Relaxed surfaces of GaIr5Ti2 (P4/mmm)

Miller indices refer to the conventional cell with roughly a = 5.5 Å, c = 3.7 Å. A slab's termination, or an adsorbate's site, needn't be the most stable one. Unless it was free, the lattice is the bulk crystal's, which may come from another functional.

A (201) slab (5 Ga, 25 Ir and 10 Ti atoms), relaxed in r2SCAN:
40
Lattice="5.5547 0 0 0 9.2676 0 0 0 23.598" pbc="T T F"
Ga 0 2.974 7.158
Ir 1.337 0.672 7.427
Ir 4.217 0.672 7.427
Ir 1.378 5.273 7.408
Ir 4.177 5.273 7.408
Ir 2.777 7.519 7.433
Ti 0 7.658 7.352
Ti 2.777 2.992 7.493
Ti 0 1.305 9.527
Ti 2.777 5.89 9.482
Ir 2.777 1.298 9.613
Ir 1.359 3.594 9.591
Ir 4.195 3.594 9.591
Ga 0 5.937 9.556
Ir 1.378 8.248 9.58
Ir 4.177 8.248 9.58
Ir 1.389 1.951 11.824
Ir 4.166 1.951 11.824
Ti 0 4.274 11.799
Ir 2.777 4.274 11.799
Ir 1.389 6.596 11.774
Ir 4.166 6.596 11.774
Ga 0 8.907 11.799
Ti 2.777 8.907 11.799
Ir 1.378 0.3 14.018
Ir 4.177 0.3 14.018
Ga 0 2.611 14.042
Ir 1.359 4.953 14.007
Ir 4.195 4.953 14.007
Ir 2.777 7.249 13.985
Ti 2.777 2.658 14.116
Ti 0 7.243 14.071
Ti 2.777 5.555 16.105
Ti 0 0.89 16.246
Ir 2.777 1.028 16.165
Ir 1.378 3.275 16.19
Ir 4.177 3.275 16.19
Ir 1.337 7.876 16.171
Ir 4.217 7.876 16.171
Ga 0 5.573 16.44

A (100) slab (3 Ga, 15 Ir and 6 Ti atoms), relaxed in r2SCAN with the first 8 atoms held:
24
Lattice="3.7092 0 0 0 5.5547 0 0 0 29.9786" pbc="T T F"
Ga 0 0 12.905
Ti 0 2.777 12.905
Ir 1.855 1.385 14.29
Ir 1.855 4.169 14.29
Ti 0 0 15.682
Ir 0 2.777 15.682
Ir 1.855 1.385 17.074
Ir 1.855 4.169 17.074
Ga 0 0 7.372
Ti 0 2.777 7.591
Ir 1.855 1.372 8.649
Ir 1.855 4.183 8.649
Ir 0 2.777 10.099
Ti 0 0 10.151
Ir 1.855 1.391 11.515
Ir 1.855 4.163 11.515
Ga 0 0 18.463
Ti 0 2.777 18.459
Ir 1.855 1.382 19.822
Ir 1.855 4.173 19.822
Ir 0 2.777 21.193
Ti 0 0 21.33
Ir 1.855 1.34 22.485
Ir 1.855 4.215 22.485

A (101) slab (8 Ga, 40 Ir and 16 Ti atoms), relaxed in r2SCAN:
64
Lattice="5.5547 0 0 0 13.3586 0 0 0 27.0388" pbc="T T F"
Ga 0 0.247 7.412
Ti 2.777 13.347 7.593
Ir 1.43 2.203 8.223
Ir 4.125 2.203 8.223
Ir 1.412 8.846 8.299
Ir 4.143 8.846 8.299
Ti 0 10.977 8.84
Ti 0 4.412 8.931
Ir 2.777 10.964 8.892
Ir 2.777 4.335 8.961
Ir 1.352 6.557 9.646
Ir 4.203 6.557 9.646
Ir 1.373 13.155 9.647
Ir 4.181 13.155 9.647
Ga 0 2.038 10.423
Ti 2.777 2.038 10.371
Ti 2.777 8.705 10.458
Ga 0 8.782 10.488
Ir 1.376 4.244 11.207
Ir 4.179 4.244 11.207
Ir 1.38 10.937 11.235
Ir 4.174 10.937 11.235
Ti 0 6.444 11.894
Ir 2.777 6.442 11.956
Ti 0 13.107 12.025
Ir 2.777 13.11 11.993
Ir 1.386 1.945 12.733
Ir 4.169 1.945 12.733
Ir 1.388 8.615 12.763
Ir 4.167 8.615 12.763
Ga 0 4.146 13.513
Ti 2.777 4.127 13.543
Ga 0 10.772 13.525
Ti 2.777 10.791 13.496
Ir 1.388 6.304 14.276
Ir 4.167 6.304 14.276
Ir 1.386 12.973 14.306
Ir 4.169 12.973 14.306
Ti 0 1.812 15.014
Ir 2.777 1.809 15.046
Ti 0 8.475 15.145
Ir 2.777 8.477 15.083
Ir 1.38 3.981 15.804
Ir 4.174 3.981 15.804
Ir 1.376 10.675 15.832
Ir 4.179 10.675 15.832
Ga 0 6.137 16.551
Ti 2.777 6.214 16.581
Ga 0 12.881 16.616
Ti 2.777 12.881 16.668
Ir 1.373 1.764 17.392
Ir 4.181 1.764 17.392
Ir 1.352 8.362 17.393
Ir 4.203 8.362 17.393
Ir 2.777 3.955 18.147
Ti 0 10.507 18.108
Ir 2.777 10.583 18.078
Ti 0 3.942 18.199
Ir 1.412 6.073 18.74
Ir 4.143 6.073 18.74
Ir 1.43 12.716 18.816
Ir 4.125 12.716 18.816
Ti 2.777 1.572 19.445
Ga 0 1.313 19.627

A (111) slab (4 Ga, 20 Ir and 8 Ti atoms), relaxed in r2SCAN with the first 16 atoms held:
32
Lattice="6.6793 0 0 2.0599 6.3537 0 0 0 24.1418" pbc="T T F"
Ir 0.25 0.182 10.05
Ga 4.619 3.358 10.05
Ir 6.801 4.945 10.047
Ir 2.437 1.772 10.053
Ir 4.742 1.025 11.398
Ti 6.929 2.61 11.398
Ir 2.437 4.194 11.398
Ti 4.619 5.787 11.398
Ir 0.377 0.274 12.75
Ga 2.56 1.861 12.747
Ir 4.742 3.447 12.744
Ir 6.929 5.038 12.747
Ti 4.869 1.112 14.095
Ir 7.057 2.697 14.095
Ti 2.56 4.289 14.095
Ir 4.742 5.881 14.095
Ga 6.641 4.828 7.332
Ir 0.068 0.05 7.436
Ir 2.426 1.764 7.485
Ir 4.509 3.278 7.516
Ti 4.635 0.911 8.66
Ir 6.833 2.534 8.678
Ti 2.296 4.128 8.66
Ir 4.518 5.718 8.678
Ga 0.533 0.388 15.505
Ir 4.849 3.525 15.529
Ir 7.035 5.115 15.483
Ir 2.639 1.919 15.635
Ir 5.013 1.14 16.597
Ti 7.143 2.883 16.632
Ir 2.631 4.417 16.597
Ti 4.946 5.906 16.632
